Relaxed surfaces of ScCu2Ni3 (R3m)

Miller indices refer to the conventional cell with roughly a = 4.8 Å, c = 11.5 Å. A slab's termination, or an adsorbate's site, needn't be the most stable one. Unless it was free, the lattice is the bulk crystal's, which may come from another functional.

A (0001) slab (6 Cu, 9 Ni and 3 Sc atoms), relaxed in RPBE with the first 9 atoms held:
18
Lattice="4.8323 0 0 -2.4161 4.1849 0 0 0 25.2735" pbc="T T F"
Cu 0 0 6.566
Cu 2.416 1.395 6.577
Sc 0 2.79 7.338
Ni 1.212 0.7 8.663
Ni 3.62 0.7 8.663
Ni 2.416 2.785 8.663
Cu 0 2.79 10.147
Cu 0 0 10.644
Sc 2.416 1.395 11.165
Ni 0 1.4 12.624
Ni -1.204 3.485 12.624
Ni 1.204 3.485 12.624
Cu 2.416 1.395 14.139
Cu 0 2.79 14.58
Sc 0 0 15.124
Ni 2.416 0.016 16.511
Ni 1.222 2.084 16.511
Ni 3.61 2.084 16.511

A (0001) slab with H added as an adsorbate (18 Cu, 1 H, 27 Ni and 9 Sc atoms), relaxed in RPBE with the first 27 atoms held:
55
Lattice="0 8.3698 0 -7.2484 4.1849 0 0 0 25.2735" pbc="T T F"
Cu 0 0 6.566
Cu -2.416 1.395 6.577
Cu -2.416 4.185 6.566
Cu -4.832 5.58 6.577
Cu 0 5.58 6.577
Cu -4.832 8.37 6.566
Sc -4.832 2.79 7.338
Sc 0 2.79 7.338
Sc -2.416 6.975 7.338
Ni -1.212 0.7 8.663
Ni -2.416 2.785 8.663
Ni -6.036 4.885 8.663
Ni -3.629 4.885 8.663
Ni -1.204 4.885 8.663
Ni -4.832 6.97 8.663
Ni 0 6.97 8.663
Ni -6.045 9.07 8.663
Ni -3.62 9.07 8.663
Cu -4.832 2.79 10.147
Cu 0 2.79 10.147
Cu -2.416 6.975 10.147
Cu 0 0 10.644
Cu -2.416 4.185 10.644
Cu -4.832 8.37 10.644
Sc -2.416 1.395 11.165
Sc -4.832 5.58 11.165
Sc 0 5.58 11.165
Ni 0.001 1.399 12.624
Ni -6.036 3.486 12.624
Ni -3.628 3.486 12.625
Ni -1.202 3.484 12.622
Ni -2.416 5.584 12.624
Ni -6.044 7.67 12.625
Ni -3.62 7.67 12.624
Ni -1.214 7.669 12.626
Ni -4.832 9.772 12.622
Cu -2.415 1.397 14.126
Cu -4.834 5.579 14.1
Cu -7.246 9.764 14.126
Cu -4.834 2.798 14.583
Cu -7.243 6.969 14.583
Cu -2.431 6.966 14.585
Sc -7.246 4.187 15.12
Sc -2.419 4.188 15.12
Sc -4.831 8.365 15.12
Ni -1.231 2.095 16.499
Ni -0.011 4.204 16.498
Ni -1.184 6.279 16.497
Ni -2.402 8.389 16.497
Ni -6.049 10.442 16.499
Ni -3.613 10.443 16.498
Ni -4.831 4.176 16.561
Ni -6.048 6.283 16.561
Ni -3.614 6.283 16.57
H -4.836 5.578 17.512

A (0001) slab with N added as an adsorbate (18 Cu, 1 N, 27 Ni and 9 Sc atoms), relaxed in RPBE with the first 27 atoms held:
55
Lattice="0 8.3698 0 -7.2484 4.1849 0 0 0 25.2735" pbc="T T F"
Cu 0 0 6.566
Cu -2.416 1.395 6.577
Cu -2.416 4.185 6.566
Cu -4.832 5.58 6.577
Cu 0 5.58 6.577
Cu -4.832 8.37 6.566
Sc -4.832 2.79 7.338
Sc 0 2.79 7.338
Sc -2.416 6.975 7.338
Ni -1.212 0.7 8.663
Ni -2.416 2.785 8.663
Ni -6.036 4.885 8.663
Ni -3.629 4.885 8.663
Ni -1.204 4.885 8.663
Ni -4.832 6.97 8.663
Ni 0 6.97 8.663
Ni -6.045 9.07 8.663
Ni -3.62 9.07 8.663
Cu -4.832 2.79 10.147
Cu 0 2.79 10.147
Cu -2.416 6.975 10.147
Cu 0 0 10.644
Cu -2.416 4.185 10.644
Cu -4.832 8.37 10.644
Sc -2.416 1.395 11.165
Sc -4.832 5.58 11.165
Sc 0 5.58 11.165
Ni -0.001 1.398 12.627
Ni -6.029 3.481 12.625
Ni -3.626 3.485 12.627
Ni -1.206 3.485 12.627
Ni -2.416 5.593 12.625
Ni -6.052 7.666 12.625
Ni -3.621 7.672 12.627
Ni -1.211 7.672 12.627
Ni -4.831 9.767 12.627
Cu -2.416 1.395 14.049
Cu -4.832 5.58 14.121
Cu 0 5.58 14.121
Cu -4.802 2.772 14.59
Cu -0.03 2.772 14.59
Cu -2.416 7.01 14.59
Sc -7.239 4.179 15.108
Sc -2.416 4.196 15.108
Sc -4.842 8.364 15.108
Ni -4.837 4.213 16.491
Ni -6.014 6.267 16.491
Ni -3.647 6.259 16.491
Ni -1.186 6.259 16.491
Ni -7.244 8.398 16.491
Ni -6.067 10.452 16.491
Ni -3.674 2.121 16.667
Ni -1.159 2.121 16.667
Ni -2.416 8.313 16.667
N -2.416 1.395 17.652

A (10-11) slab (6 Cu, 9 Ni and 3 Sc atoms), relaxed in RPBE with the first 9 atoms held:
18
Lattice="4.8335 0 0 -2.4179 4.1852 0 0 0 25.2563" pbc="T T F"
Cu -1.28 3.528 6.11
Ni -0.072 1.453 6.319
Ni 1.121 3.521 6.319
Sc 2.368 1.423 7.706
Ni -2.406 4.178 8.178
Cu -0.019 2.801 8.676
Ni 1.223 0.683 10.146
Cu 3.651 0.683 10.146
Ni 2.436 2.784 10.146
Sc -0.002 2.791 11.651
Ni 2.437 1.383 12.126
Cu -2.392 4.17 12.635
Ni -1.184 2.082 14.104
Cu 1.228 2.081 14.096
Ni 0.02 4.169 14.104
Sc -2.399 4.174 15.54
Ni -0.007 2.794 16.135
Cu 2.451 1.375 16.249

A (10-11) slab with H added as an adsorbate (18 Cu, 1 H, 27 Ni and 9 Sc atoms), relaxed in RPBE with the first 27 atoms held:
55
Lattice="-0.0024 8.3704 0 -7.249 -4.1852 0 0 0 25.2563" pbc="T T F"
Cu -3.695 -0.657 6.11
Cu -6.113 3.528 6.11
Cu -1.28 3.528 6.11
Ni -6.128 -0.664 6.319
Ni -1.294 -0.664 6.319
Ni -4.906 1.453 6.319
Ni -0.072 1.453 6.319
Ni -3.712 3.521 6.319
Ni -2.49 5.638 6.319
Sc -4.882 -2.762 7.706
Sc -2.466 1.423 7.706
Sc -0.05 5.608 7.706
Ni -4.821 -0.007 8.178
Ni -7.239 4.178 8.178
Ni -2.406 4.178 8.178
Cu -2.435 -1.384 8.676
Cu -4.853 2.801 8.676
Cu -0.019 2.801 8.676
Ni -4.813 -1.401 10.146
Cu -6.016 0.683 10.146
Ni -3.61 0.683 10.146
Cu -1.183 0.683 10.146
Ni -7.231 2.784 10.146
Ni -2.397 2.784 10.146
Ni -6.028 4.868 10.146
Cu -3.601 4.868 10.146
Ni -1.195 4.868 10.146
Sc -4.843 2.795 11.641
Sc -0.003 2.795 11.64
Sc -2.42 6.972 11.639
Ni -7.224 1.388 12.129
Ni -2.38 1.368 12.131
Ni -4.814 5.569 12.126
Cu -4.81 -0.019 12.621
Cu -7.23 4.171 12.633
Cu -2.392 4.175 12.642
Cu -3.625 2.09 14.035
Cu -6.037 -2.102 14.082
Ni -7.244 -0.012 14.097
Ni -2.41 -0.002 14.14
Ni -6.037 2.097 14.134
Ni -1.2 2.098 14.123
Ni -4.824 4.179 14.109
Ni -3.61 6.279 14.103
Cu -1.205 6.273 14.09
Sc -4.829 0.01 15.524
Sc -7.238 4.177 15.542
Sc -2.436 4.153 15.571
Ni -7.201 -1.365 16.134
Ni -4.728 2.761 16.146
Ni -2.415 6.954 16.144
Cu -4.824 -2.765 16.237
Cu -2.44 1.414 16.246
Cu -0.008 5.561 16.24
H -3.366 2.658 17.066

A (10-11) slab with H added as an adsorbate (18 Cu, 1 H, 27 Ni and 9 Sc atoms), relaxed in RPBE with the first 27 atoms held:
55
Lattice="-0.0024 8.3704 0 -7.249 -4.1852 0 0 0 25.2563" pbc="T T F"
Cu -3.695 -0.657 6.11
Cu -6.113 3.528 6.11
Cu -1.28 3.528 6.11
Ni -6.128 -0.664 6.319
Ni -1.294 -0.664 6.319
Ni -4.906 1.453 6.319
Ni -0.072 1.453 6.319
Ni -3.712 3.521 6.319
Ni -2.49 5.638 6.319
Sc -4.882 -2.762 7.706
Sc -2.466 1.423 7.706
Sc -0.05 5.608 7.706
Ni -4.821 -0.007 8.178
Ni -7.239 4.178 8.178
Ni -2.406 4.178 8.178
Cu -2.435 -1.384 8.676
Cu -4.853 2.801 8.676
Cu -0.019 2.801 8.676
Ni -4.813 -1.401 10.146
Cu -6.016 0.683 10.146
Ni -3.61 0.683 10.146
Cu -1.183 0.683 10.146
Ni -7.231 2.784 10.146
Ni -2.397 2.784 10.146
Ni -6.028 4.868 10.146
Cu -3.601 4.868 10.146
Ni -1.195 4.868 10.146
Sc -2.416 -1.391 11.638
Sc -4.837 2.788 11.638
Sc -0.009 2.795 11.64
Ni -7.23 1.382 12.127
Ni -2.396 1.384 12.127
Ni -4.795 5.557 12.132
Cu -4.806 -0.012 12.634
Cu -7.227 4.168 12.634
Cu -2.395 4.172 12.632
Cu -6.04 -2.093 14.035
Ni -7.246 -0.006 14.119
Ni -2.411 -0.014 14.1
Ni -6.028 2.094 14.1
Cu -3.619 2.089 14.086
Ni -1.202 2.092 14.119
Ni -4.831 4.179 14.134
Ni -3.619 6.278 14.134
Cu -1.204 6.274 14.086
Sc -7.238 -4.158 15.55
Sc -4.851 -0.023 15.55
Sc -2.402 4.176 15.538
Ni -7.154 -1.45 16.144
Ni -4.832 2.744 16.14
Ni -2.378 6.996 16.14
Cu -4.854 -2.778 16.239
Cu -7.239 1.42 16.239
Cu -2.433 1.372 16.239
H -6.08 -2.07 17.2

A (10-11) slab with H added as an adsorbate (18 Cu, 1 H, 27 Ni and 9 Sc atoms), relaxed in RPBE with the first 27 atoms held:
55
Lattice="-0.0024 8.3704 0 -7.249 -4.1852 0 0 0 25.2563" pbc="T T F"
Cu -7.219 1.377 6.515
Cu -2.385 1.377 6.515
Cu -4.803 5.562 6.515
Ni -2.424 -1.391 6.626
Ni -4.842 2.795 6.626
Ni -0.008 2.795 6.626
Sc -4.816 -0.01 7.228
Sc -7.234 4.175 7.228
Sc -2.401 4.175 7.228
Cu -6.023 -2.103 8.666
Ni -7.231 -0.016 8.658
Ni -2.397 -0.016 8.658
Ni -6.019 2.084 8.658
Cu -3.608 2.082 8.666
Ni -1.185 2.084 8.658
Ni -4.815 4.169 8.658
Ni -3.603 6.269 8.658
Cu -1.192 6.267 8.666
Cu -4.805 -0.016 10.146
Cu -7.223 4.169 10.146
Cu -2.39 4.169 10.146
Ni -7.231 1.384 10.629
Ni -2.397 1.384 10.629
Ni -4.815 5.569 10.629
Sc -7.247 -1.397 11.122
Sc -4.831 2.788 11.122
Sc -2.415 6.974 11.122
Ni -4.81 -1.402 12.619
Cu -6.017 0.68 12.615
Ni -3.61 0.679 12.612
Cu -1.18 0.685 12.615
Ni -7.227 2.787 12.612
Ni -2.398 2.784 12.617
Ni -6.025 4.867 12.62
Cu -3.599 4.867 12.621
Ni -1.194 4.87 12.617
Cu -2.449 -1.382 14.071
Cu -4.86 2.813 14.07
Cu -0.018 2.801 14.057
Ni -4.823 -0.009 14.591
Ni -7.237 4.184 14.592
Ni -2.387 4.169 14.597
Sc -2.473 1.426 15.05
Sc -4.894 -2.754 15.066
Sc -0.056 5.616 15.05
Ni -1.311 -0.665 16.424
Ni -4.911 1.47 16.422
Ni -3.736 3.541 16.433
Ni -2.518 5.651 16.433
Ni -6.146 -0.634 16.476
Ni -0.106 1.455 16.479
Cu -3.707 -0.638 16.656
Cu -6.135 3.53 16.657
Cu -1.316 3.55 16.724
H -7.21 -1.416 17.54

A (10-11) slab with N added as an adsorbate (18 Cu, 1 N, 27 Ni and 9 Sc atoms), relaxed in RPBE with the first 27 atoms held:
55
Lattice="-0.0024 8.3704 0 -7.249 -4.1852 0 0 0 25.2563" pbc="T T F"
Cu -7.219 1.377 6.515
Cu -2.385 1.377 6.515
Cu -4.803 5.562 6.515
Ni -2.424 -1.391 6.626
Ni -4.842 2.795 6.626
Ni -0.008 2.795 6.626
Sc -4.816 -0.01 7.228
Sc -7.234 4.175 7.228
Sc -2.401 4.175 7.228
Cu -6.023 -2.103 8.666
Ni -7.231 -0.016 8.658
Ni -2.397 -0.016 8.658
Ni -6.019 2.084 8.658
Cu -3.608 2.082 8.666
Ni -1.185 2.084 8.658
Ni -4.815 4.169 8.658
Ni -3.603 6.269 8.658
Cu -1.192 6.267 8.666
Cu -4.805 -0.016 10.146
Cu -7.223 4.169 10.146
Cu -2.39 4.169 10.146
Ni -7.231 1.384 10.629
Ni -2.397 1.384 10.629
Ni -4.815 5.569 10.629
Sc -7.247 -1.397 11.122
Sc -4.831 2.788 11.122
Sc -2.415 6.974 11.122
Ni -4.812 -1.405 12.621
Cu -6.016 0.683 12.611
Ni -3.613 0.679 12.617
Cu -1.183 0.682 12.611
Ni -7.228 2.789 12.617
Ni -2.394 2.781 12.614
Ni -6.025 4.87 12.621
Cu -3.595 4.864 12.629
Ni -1.19 4.867 12.614
Cu -0.009 2.795 14.042
Cu -2.446 -1.378 14.078
Cu -4.864 2.807 14.078
Ni -7.238 -4.162 14.589
Ni -4.848 -0.021 14.589
Ni -2.361 4.152 14.594
Sc -2.458 1.434 15.049
Sc -0.055 5.596 15.049
Sc -4.896 -2.754 15.065
Ni -1.309 -0.687 16.412
Ni -4.894 1.477 16.412
Ni -3.75 3.546 16.398
Ni -2.531 5.658 16.398
Ni -6.083 -0.601 16.615
Cu -3.678 -0.626 16.627
Ni -0.105 1.382 16.615
Cu -6.131 3.498 16.627
Cu -1.381 3.587 16.821
N -7.201 -1.423 17.663

A (10-11) slab with N added as an adsorbate (18 Cu, 1 N, 27 Ni and 9 Sc atoms), relaxed in RPBE with the first 27 atoms held:
55
Lattice="-0.0024 8.3704 0 -7.249 -4.1852 0 0 0 25.2563" pbc="T T F"
Cu -3.695 -0.657 6.11
Cu -6.113 3.528 6.11
Cu -1.28 3.528 6.11
Ni -6.128 -0.664 6.319
Ni -1.294 -0.664 6.319
Ni -4.906 1.453 6.319
Ni -0.072 1.453 6.319
Ni -3.712 3.521 6.319
Ni -2.49 5.638 6.319
Sc -4.882 -2.762 7.706
Sc -2.466 1.423 7.706
Sc -0.05 5.608 7.706
Ni -4.821 -0.007 8.178
Ni -7.239 4.178 8.178
Ni -2.406 4.178 8.178
Cu -2.435 -1.384 8.676
Cu -4.853 2.801 8.676
Cu -0.019 2.801 8.676
Ni -4.813 -1.401 10.146
Cu -6.016 0.683 10.146
Ni -3.61 0.683 10.146
Cu -1.183 0.683 10.146
Ni -7.231 2.784 10.146
Ni -2.397 2.784 10.146
Ni -6.028 4.868 10.146
Cu -3.601 4.868 10.146
Ni -1.195 4.868 10.146
Sc -7.246 -1.393 11.648
Sc -2.421 -1.387 11.636
Sc -4.834 2.788 11.637
Ni -7.216 1.392 12.123
Ni -2.404 1.368 12.135
Ni -4.819 5.569 12.131
Cu -7.216 4.181 12.633
Cu -2.392 4.173 12.607
Cu -4.8 -0.009 12.662
Ni -3.589 6.283 14.038
Cu -6.018 -2.066 14.117
Ni -7.227 0.012 14.1
Ni -2.381 -0.001 14.138
Ni -6.029 2.134 14.115
Cu -3.625 2.082 14.101
Ni -1.188 2.102 14.081
Ni -4.827 4.203 14.121
Cu -1.177 6.299 14.069
Sc -2.385 4.184 15.492
Sc -7.245 -4.151 15.557
Sc -4.821 -0.01 15.664
Ni -0.119 2.826 16.128
Ni -4.853 2.877 16.14
Cu -2.377 1.496 16.244
Cu -0.024 5.619 16.229
Ni -2.373 6.86 16.194
Cu -4.748 5.507 16.317
N -3.921 -1.29 16.969

A (10-11) slab with N added as an adsorbate (18 Cu, 1 N, 27 Ni and 9 Sc atoms), relaxed in RPBE with the first 27 atoms held:
55
Lattice="-0.0024 8.3704 0 -7.249 -4.1852 0 0 0 25.2563" pbc="T T F"
Cu -3.695 -0.657 6.11
Cu -6.113 3.528 6.11
Cu -1.28 3.528 6.11
Ni -6.128 -0.664 6.319
Ni -1.294 -0.664 6.319
Ni -4.906 1.453 6.319
Ni -0.072 1.453 6.319
Ni -3.712 3.521 6.319
Ni -2.49 5.638 6.319
Sc -4.882 -2.762 7.706
Sc -2.466 1.423 7.706
Sc -0.05 5.608 7.706
Ni -4.821 -0.007 8.178
Ni -7.239 4.178 8.178
Ni -2.406 4.178 8.178
Cu -2.435 -1.384 8.676
Cu -4.853 2.801 8.676
Cu -0.019 2.801 8.676
Ni -4.813 -1.401 10.146
Cu -6.016 0.683 10.146
Ni -3.61 0.683 10.146
Cu -1.183 0.683 10.146
Ni -7.231 2.784 10.146
Ni -2.397 2.784 10.146
Ni -6.028 4.868 10.146
Cu -3.601 4.868 10.146
Ni -1.195 4.868 10.146
Sc -4.842 2.799 11.642
Sc -0.005 2.793 11.64
Sc -2.411 6.964 11.653
Ni -2.37 1.392 12.126
Ni -4.812 5.545 12.127
Ni -0.007 5.582 12.13
Cu -4.798 -0.009 12.555
Cu -7.239 4.175 12.685
Cu -2.389 4.15 12.683
Cu -6.017 -2.118 14.071
Ni -7.209 -0.003 14.072
Ni -2.425 -0.048 14.068
Ni -6.038 2.112 14.094
Cu -3.635 2.081 14.057
Ni -1.21 2.054 14.141
Ni -4.826 4.163 14.149
Ni -3.587 6.221 14.092
Cu -1.195 6.251 14.165
Sc -4.806 -0.026 15.384
Sc -0.153 0.17 15.678
Sc -2.277 3.954 15.662
Ni -2.498 -1.41 16.147
N -1.174 2.065 16.135
Ni -4.881 2.763 16.138
Cu -4.76 5.561 16.241
Ni -6.9 -1.175 16.281
Cu -7.156 1.4 16.253
Cu -2.803 1.184 16.486
